Relaxed structures from a DFT study of a free-standing 1.06 nm diameter [010] nanowire of RhSi (Pnma); 20 atoms per repeat

They can include metastable forms, forms that only their symmetry keeps from distorting, and reference structures, such as a clean host or a free molecule. Many lattices were held, and may come from another functional.

A wire (10 Rh and 10 Si atoms), relaxed in PBEsol:
20
Lattice="3.0909 0 0 0 21.6 0 0 -10.8 18.7062" pbc="T F F"
Si 0.773 3.232 5.202
Rh 2.318 5.048 5.444
Rh 2.318 7.819 6.326
Rh 2.318 1.997 6.353
Si 0.773 6.149 6.912
Si 2.318 3.94 7.618
Si 2.318 9.504 7.899
Rh 0.773 2.209 8.698
Rh 0.773 7.747 8.704
Rh 0.773 4.991 9.089
Rh 0.773 10.447 9.318
Si 2.318 1.259 10.185
Si 2.318 6.777 10.167
Si 0.773 3.206 10.882
Si 0.773 8.781 10.931
Rh 2.318 4.927 11.559
Rh 2.318 2.194 12.34
Rh 2.318 7.691 12.362
Si 0.773 6.005 13.255
Si 2.318 4.077 13.818

A wire (10 Rh and 10 Si atoms), relaxed in r2SCAN:
20
Lattice="3.0909 0 0 0 21.6 0 0 -10.8 18.7062" pbc="T F F"
Si 0.773 3.213 5.149
Rh 2.318 5.039 5.427
Rh 2.318 2.006 6.324
Rh 2.318 7.832 6.316
Si 0.773 6.159 6.894
Si 2.318 3.943 7.602
Si 2.318 9.519 7.884
Rh 0.773 2.187 8.716
Rh 0.773 7.75 8.716
Rh 0.773 4.982 9.068
Rh 0.773 10.452 9.316
Si 2.318 1.249 10.201
Si 2.318 6.789 10.185
Si 0.773 3.188 10.897
Si 0.773 8.785 10.945
Rh 2.318 4.923 11.567
Rh 2.318 2.184 12.358
Rh 2.318 7.708 12.378
Si 0.773 6.003 13.286
Si 2.318 4.087 13.834
